Relaxed structures: amorphous Ge21S61.6Te17.4

A learned potential made each cell by melting and quenching, and set its density. DFT then relaxed only the atoms.

A cell of the glass (Ge17S50Te14), relaxed in r2SCAN-D3:
81
Lattice="13.5403 0 0 0 13.5403 0 0 0 13.5403" pbc="T T T"
S 3.352 2.53 0.063
S 9.738 5.89 0.273
S 13.109 6.981 0.81
Ge 1.008 0.292 1.271
S 7.962 10.52 1.384
S 6.226 1.166 1.829
Ge 4.014 1.445 1.896
S 0.462 2.382 1.972
S 4.372 5.842 2.009
S 12.895 12.526 2.027
S 4.72 9.699 2.105
S 2.931 13.057 2.103
Te 9.659 12.015 2.182
Te 6.674 5.256 2.292
S 8.126 8.861 2.613
S 12.089 1.94 2.658
Te 11.989 7.756 2.844
Te 1.063 9.903 2.788
Ge 4.042 7.797 3.081
Te 10.553 5.44 3.369
S 1.865 7.711 3.406
S 12.405 0.205 3.667
Ge 6.31 9.578 3.694
S 3.495 2.571 3.781
Ge 6.528 1.854 3.925
S 6.715 4.031 4.356
Ge 8.545 12.411 4.472
S 8.374 1.084 4.85
S 6.52 11.492 4.828
S 4.575 1.207 4.902
S 5.282 8.03 4.942
Te 1.522 11.457 5.133
S 11.473 5.037 5.581
S 8.129 6.588 5.761
S 10.91 8.753 5.78
S 10.068 12.078 6.066
Ge 10.269 6.703 6.406
Te 1.233 9.363 6.827
S 1.234 0.385 7.197
Te 5.585 1.793 7.718
Te 12.21 9.5 7.682
S 4.551 13.02 7.783
Te 8.749 12.979 7.899
Ge 7.835 6.458 7.96
S 1.231 4.131 8.277
Te 4.452 7.218 8.313
S 1.308 6.189 8.404
S 6.765 4.527 8.488
S 9.925 6.664 8.621
S 6.614 8.105 8.817
S 12.853 3.729 8.875
Ge 2.418 13.535 8.858
S 5.624 11.748 8.973
S 9.892 3.079 9.41
S 9.156 11.204 9.47
S 12.021 0.157 9.818
S 6.623 1.367 9.916
Ge 7.772 3.278 10.035
S 2.192 11.626 9.998
S 2.838 1.738 10.195
S 4.244 5.991 10.417
Ge 2.066 6.329 10.544
Ge 4.257 11.522 10.792
Ge 10.598 12.283 10.809
Ge 10.813 1.692 10.911
S 11.973 6.406 10.9
Ge 12.887 4.382 11.056
S 1.396 8.381 11.109
S 4.849 9.515 11.515
S 1.401 4.635 11.835
S 9.47 0.314 12.011
S 7.276 3.863 12.133
Ge 2.967 0.815 12.198
Te 12.105 10.669 12.172
Te 7.854 6.171 12.325
S 11.92 2.913 12.412
S 4.677 12.953 12.435
S 0.964 13.458 12.64
Te 2.914 9.006 12.848
S 10.386 9.056 12.757
Ge 11.423 7.085 12.928

A cell of the glass (Ge17S50Te14), relaxed in r2SCAN-D3:
81
Lattice="13.5403 0 0 0 13.5403 0 0 0 13.5403" pbc="T T T"
S 1.967 0.085 0.202
S 3.349 3.1 0.169
Te 1.934 7.625 0.583
S 11.359 2.959 0.739
S 8.018 9.798 0.706
S 6.911 1.799 0.836
S 11.226 11.605 0.835
S 5.208 11.901 0.823
Ge 9 11.833 0.898
Ge 9.528 8.236 1.103
S 8.294 6.364 1.259
Ge 4.959 2.557 1.581
S 4.516 5.954 1.861
Ge 2.415 0.249 2.351
S 12.389 6.052 2.444
S 5.82 4.465 2.454
Te 1.329 5.788 2.464
S 11.866 11.996 2.785
S 8.411 12.872 2.784
Te 11.223 4.059 2.924
S 2.087 11.679 3.032
S 4.333 1.07 3.119
S 0.755 1.554 3.095
S 10.518 8.449 3.16
S 5.267 9.881 3.717
Ge 9.984 11.789 3.941
S 9.251 9.652 4.216
Te 0.11 9.393 4.738
Te 6.154 8.004 4.959
S 5.055 11.427 5.063
Ge 2.834 11.778 5.116
Ge 1.348 1.804 5.223
S 2.5 3.726 5.36
S 6.149 3.487 5.476
Te 3.667 6.948 5.491
Te 7.993 5.052 5.668
S 10.145 12.7 5.987
S 2.723 0.263 6.11
S 12.877 2.123 6.197
S 12.82 5.654 6.266
S 1.601 10.442 6.391
S 12.067 12.05 6.534
Ge 12.922 7.861 6.661
S 6.673 0.381 6.781
Te 9.46 3.451 7.32
S 10.899 8.504 7.409
Ge 6.17 2.458 7.462
Ge 3.06 4.051 7.516
Ge 12.689 0.403 7.58
S 4.07 6.025 7.685
S 0.866 7.773 8.334
Ge 0.036 5.697 8.377
S 6.562 12.891 8.531
S 4.213 2.453 8.568
S 1.106 0.252 8.736
Te 4.244 12.057 8.7
S 7.663 3.262 8.906
S 1.335 4.022 8.98
S 11.03 0.74 9.066
S 8.418 6.762 9.178
Ge 10.585 7.412 9.323
S 11.881 5.653 9.849
S 4.927 10.283 10.114
S 0.492 0.3 10.708
Te 12.255 1.947 10.752
Te 7.381 7.817 11.049
Te 12.551 11.306 11.03
Te 10.481 9.341 11.282
Te 2.687 10.356 11.511
S 4.915 0.271 11.621
S 9.325 4.279 11.907
S 2.674 6.279 12.216
S 6.066 4.497 12.287
S 8.379 12.878 12.589
Ge 7.832 5.821 12.68
S 0.371 10.631 12.804
Ge 3.646 12.385 12.822
S 11.105 4.455 12.921
S 11.185 7.966 13.1
Ge 4.21 5.131 13.322
Ge 6.341 13.501 13.283

A cell of the glass (Ge17S49Te14), relaxed in r2SCAN-D3:
80
Lattice="13.4866 0 0 0 13.4866 0 0 0 13.4866" pbc="T T T"
S 3.024 7.869 0.315
S 10.979 11.769 0.318
S 4.392 4.519 0.59
Ge 11.647 8.582 0.625
Te 9.371 5.97 0.899
S 9.445 8.394 0.919
S 12.303 10.584 1.342
S 7.604 11.602 1.533
S 9.4 1.196 1.624
Ge 0.111 5.543 1.731
S 1.985 2.23 1.782
Te 5.578 1.439 1.981
Ge 9.615 12.495 1.982
Ge 3.121 4.052 2.337
S 12.672 7.483 2.287
S 12.236 3.902 2.382
S 12.995 0.32 2.928
S 1.908 5.779 3.015
Ge 0.245 2.413 3.137
S 5.174 13.279 3.701
S 10.155 11.921 4.046
S 4.424 3.762 4.108
Te 6.31 8.071 4.397
S 3.338 0.09 4.584
Ge 11.572 0.09 4.639
S 10.526 2.065 4.609
Te 9.708 5.838 4.85
S 10.369 8.097 5.073
S 0.723 3.092 5.227
Ge 2.918 3.165 5.633
S 6.147 6.189 5.843
S 7.117 9.833 5.815
Te 13.404 10.767 5.861
Te 0.32 7.413 6.117
Te 2.841 8.411 6.247
S 3.676 1.152 6.319
S 12.644 13.033 6.488
Ge 10.108 2.924 6.646
S 11.097 4.895 6.704
Ge 9.007 8.94 6.666
S 7.879 3.076 6.863
Ge 4.24 6.353 7.069
S 3.042 4.482 7.427
S 9.979 10.572 7.807
S 7.396 12.972 7.894
Ge 12.134 9.948 7.982
Te 3.756 11.952 8.012
S 8.166 7.482 8.133
S 12.607 7.765 8.192
S 10.515 1.545 8.319
Ge 8.283 1.479 8.356
S 4.845 10.106 9.083
S 5.05 6.775 9.183
S 0.892 2.153 9.318
Te 13.008 4.108 9.486
S 4.299 0.086 9.714
S 9.467 7.699 9.749
S 12.619 11.1 9.842
Ge 6.493 13.294 9.898
S 4.822 5.054 10.244
S 1.764 8.497 10.26
S 7.381 1.818 10.359
S 9.654 5.756 10.356
Ge 3.5 9.778 10.843
S 2.888 5.11 10.895
Ge 0.137 9.668 11.24
S 7.19 11.722 11.346
S 2.579 11.728 11.503
Te 1.603 1.74 11.596
Te 11.446 3.367 11.71
S 12.195 8.099 12.005
Te 7.98 5.474 12.118
Te 12.573 0.932 12.185
Te 4.976 8.678 12.674
S 1.121 10.976 12.773
Ge 2.828 5.792 13.034
S 8.848 0.932 13.132
S 0.698 5.127 13.141
Ge 7.162 12.884 13.251
S 5.1 0.201 13.472

A cell of the glass (Ge17S50Te14), relaxed in r2SCAN-D3:
81
Lattice="13.5403 0 0 0 13.5403 0 0 0 13.5403" pbc="T T T"
S 12.557 1.587 0.196
Ge 10.921 9.972 0.445
S 4.844 7.319 0.707
S 12.984 9.18 0.747
S 10.524 12.138 0.761
Te 4.587 12.454 0.899
Ge 2.695 7.189 1.359
S 12.266 5.529 1.637
S 9.901 8.531 1.824
S 7.764 5.224 1.898
Ge 11.939 7.68 2.084
Te 6.613 11.158 2.291
S 7.119 1.488 2.534
Te 6.451 7.265 2.455
Te 2.146 9.468 2.602
S 2.264 5.506 2.784
Ge 0.133 5.703 3.397
S 8.473 4.653 3.732
S 4.157 9.251 3.836
Te 2.785 1.189 3.947
Ge 6.921 3.067 4.096
S 4.931 4.08 4.138
S 12.814 7.643 4.131
S 1.349 12.837 4.186
S 5.802 12.175 4.301
Ge 7.399 0.195 4.35
S 9.417 12.758 4.458
S 0.152 4.086 4.915
S 3.778 7.685 5.22
S 10.801 2.415 5.416
S 7.282 9.239 5.408
S 7.09 1.763 5.909
Ge 5.685 7.959 6.321
Te 10.477 0.232 6.358
Te 2.809 1.965 6.509
Te 4.84 4.442 6.528
Te 13.411 10.398 6.457
S 10.782 5.466 6.574
Ge 12.998 5.046 6.834
S 6.66 6.044 6.782
Te 1.041 12.989 6.756
S 9.924 3.655 6.916
S 0.711 6.897 6.973
Ge 7.117 10.249 7.425
Te 4.485 12.856 7.369
S 6.966 12.439 7.59
S 5.301 9.203 8.137
S 13.478 3.438 8.292
S 10.005 11.196 8.721
S 8.741 9.55 8.786
Te 12.258 10.342 8.902
Ge 1.068 7.114 9.157
S 1.865 9.234 9.385
S 0.694 13.512 9.414
S 7.836 1.725 9.586
S 3.399 2.439 9.625
S 2.779 5.8 9.663
S 4.22 12.496 9.733
Te 7.104 3.979 9.947
Ge 2.598 0.43 10.31
Ge 12.954 4.319 10.3
S 12.746 6.551 10.264
S 3.332 8.899 10.819
S 11.018 13.498 10.794
S 10.921 3.668 10.928
Ge 4.974 3.058 11.085
Ge 7.667 0.993 11.683
S 7.745 12.303 11.745
S 0.829 3.628 11.842
Ge 2.347 5.257 11.791
S 10.359 9.902 11.834
Ge 11.013 1.763 12.107
Ge 9.91 12.074 12.117
S 5.629 1.434 12.442
S 4.564 11.17 12.468
S 2.417 0.501 12.581
S 2.876 9.859 12.551
S 4.211 4.467 12.651
S 1.504 6.939 12.995
S 9.061 1.895 13.18
Te 0.291 13.161 13.245

A cell of the glass (Ge17S50Te14), relaxed in r2SCAN-D3:
81
Lattice="13.5403 0 0 0 13.5403 0 0 0 13.5403" pbc="T T T"
Te 2.219 1.074 0.015
Te 13.223 5.712 0.132
S 12.316 12.546 0.056
S 6.434 7.404 0.152
S 9.573 4.286 0.845
Ge 10.961 11.191 1.179
Ge 0.601 13.018 1.296
S 1.597 11.025 1.685
S 8.945 12.129 1.742
S 3.359 7.498 1.925
Te 3.918 11.65 1.906
S 11.991 6.753 2.073
Ge 11.532 1.494 2.337
Ge 10.779 4.984 2.628
Te 3.643 5.095 2.866
S 0.057 0.701 3.039
S 6.007 5.629 3.153
S 11.577 10.818 3.302
S 12.176 3.48 3.364
S 7.78 2.361 3.7
Ge 9.686 11.925 3.823
S 9.182 5.961 3.881
Ge 6.325 3.892 4.527
Te 1.718 6.593 4.52
S 4.298 3.1 4.572
S 10.53 0.298 4.748
S 6.872 9.263 4.755
S 3.229 10.077 5.021
Ge 8.974 1.774 5.477
Te 13.029 8.803 5.734
Te 8.427 10.805 5.818
Ge 9.192 5.117 5.943
Ge 5.145 9.677 6.122
S 1.34 12.955 6.061
S 10.395 3.277 6.282
S 7.103 4.608 6.505
S 2.415 5.971 6.722
Te 12.304 6.369 6.68
S 4.431 6.355 6.782
Ge 2.215 11.042 6.775
S 7.808 0.814 7.176
Te 4.533 1.605 7.309
S 5.488 11.537 7.302
S 9.98 6.615 7.397
S 2.37 2.557 7.737
S 4.854 8.117 7.736
S 0.667 9.691 7.683
Ge 1.168 0.697 7.902
S 12.596 1.415 8.112
S 3.744 11.323 8.412
S 8.488 1.9 8.799
S 10.338 12.365 8.804
S 5.094 0.701 9.527
S 8.294 9.457 9.495
S 5.742 4.272 9.695
Ge 11.898 0.104 9.764
S 11.985 4.549 9.789
Ge 6.61 2.233 9.989
S 1.668 13.537 9.961
S 0.764 7.544 10.333
Ge 9.594 11.008 10.408
S 0.075 12.32 10.38
Te 6.164 9.99 10.554
Te 0.625 5.133 10.703
S 10.444 5.139 11.001
S 11.451 10.046 11.167
S 10.742 1.23 11.359
Ge 5.649 4.822 11.83
S 7.033 6.564 11.911
S 8.436 12.122 11.983
S 7.492 2.141 12.053
S 3.498 9.093 12.189
Te 1.096 8.795 12.366
S 12.161 2.214 12.517
S 3.625 5.443 12.511
S 7.256 10.524 12.614
Ge 11.214 4.244 12.904
Te 4.118 12.744 12.956
S 5.931 3.006 13.089
Te 10.929 8.997 13.263
Ge 4.199 7.4 13.446

A cell of the glass (Ge17S50Te14), relaxed in r2SCAN-D3:
81
Lattice="13.5403 0 0 0 13.5403 0 0 0 13.5403" pbc="T T T"
S 12.753 1.609 0.1
S 6.577 4.106 0.066
Te 3.595 1.128 0.18
S 1.725 5.525 0.163
Te 10.155 6.657 0.157
Te 11.628 9.938 0.245
S 9.921 13.321 0.219
S 13.403 8.485 1.13
Ge 11.086 1.179 1.547
S 9.732 3.02 1.646
Te 5.534 4.546 2.204
S 6.297 10.265 2.188
S 10.859 6.466 2.423
Te 3.837 13.535 2.601
S 1.648 12.575 2.933
Te 0.467 4.188 2.973
S 7.189 6.038 3.048
S 7.917 13.479 3.106
Ge 10.453 4.402 3.206
Te 4.143 10.214 3.246
S 11.682 0.089 3.314
S 2.486 7.21 3.321
S 9.525 10.22 3.366
Ge 7.587 11.33 3.694
S 4.219 7.954 4.222
S 12.16 3.669 4.455
Te 0.795 0.407 4.713
Ge 1.918 5.537 4.677
S 12.727 10.251 4.835
Te 9.442 0.609 4.851
Te 8.287 4.662 4.852
Ge 10.634 9.704 5.217
Te 4.109 4.228 5.32
S 10.893 7.49 5.469
S 7.236 8.279 5.584
S 6.608 11.583 5.684
S 2.833 0.224 6.09
Ge 8.889 6.938 6.16
S 7.593 1.653 6.37
S 2.281 10.047 6.391
S 0.916 6.359 6.493
Ge 0.094 10.054 6.896
Ge 7.699 10.064 6.86
S 0.735 2.652 7.091
S 9.849 10.573 7.094
Te 10.126 3.263 7.218
Ge 2.24 12.061 7.357
S 4.234 5.356 7.503
Ge 0.141 4.668 7.788
S 0.031 12.163 7.782
S 7.031 0.662 8.057
S 6.085 4.666 8.119
S 11.527 5.088 8.087
S 9.001 6.897 8.356
S 12.933 8.662 8.366
S 4.035 2.194 8.619
Te 5.163 8.473 8.75
Ge 1.859 2.558 9.039
Ge 6.893 6.565 9.016
S 6.965 10.041 8.962
S 3.599 11.771 9.11
S 8.724 0.84 9.255
S 9.022 2.841 9.387
S 1.14 4.535 9.799
Te 12.285 10.847 9.999
S 1.231 0.858 10.321
S 4.679 1.562 10.461
S 11.518 13.27 10.521
Ge 3.224 13.407 10.555
S 4.123 5.187 10.964
S 7.675 6.143 11.083
S 1.549 7.971 11.425
S 10.838 9.588 11.461
Ge 5.859 5.74 12.271
Ge 3.079 6.62 12.305
S 11.988 5.854 12.39
S 3.436 12.514 12.55
Ge 11.848 13.356 12.644
Ge 0.244 7.042 13.014
S 4.89 7.496 13.273
S 13.225 11.627 13.298
